Relaxed crystal structures

ZrN (P63/mmc), relaxed in LDA:
{"group": "P6_3/mmc", "cell": {"a": 3.17, "c": 10.639}, "sites": [["Zr", "2a", 0, 0, 0], ["Zr", "2c", "1/3", "2/3", 0.25], ["N", "4f", "1/3", "2/3", 0.6203]]}

ZrVC2 (P63/mmc), relaxed in r2SCAN:
{"group": "P6_3/mmc", "cell": {"a": 3.16, "c": 10.063}, "sites": [["Zr", "2a", 0, 0, 0], ["V", "2c", "1/3", "2/3", 0.25], ["C", "4f", "1/3", "2/3", 0.641]]}

ZrTiN2 (P63/mmc), relaxed in r2SCAN:
{"group": "P6_3/mmc", "cell": {"a": 3.112, "c": 10.368}, "sites": [["Zr", "2a", 0, 0, 0], ["Ti", "2c", "1/3", "2/3", 0.25], ["N", "4f", "1/3", "2/3", 0.6259]]}

ZrNbC2 (Fd-3m), relaxed in r2SCAN:
{"group": "Fd-3m", "origin": 2, "cell": {"a": 9.177}, "sites": [["Zr", "16c", 0, 0, 0], ["Nb", "16d", 0.5, 0.5, 0.5], ["C", "32e", 0.2539, 0.2539, 0.2539]]}
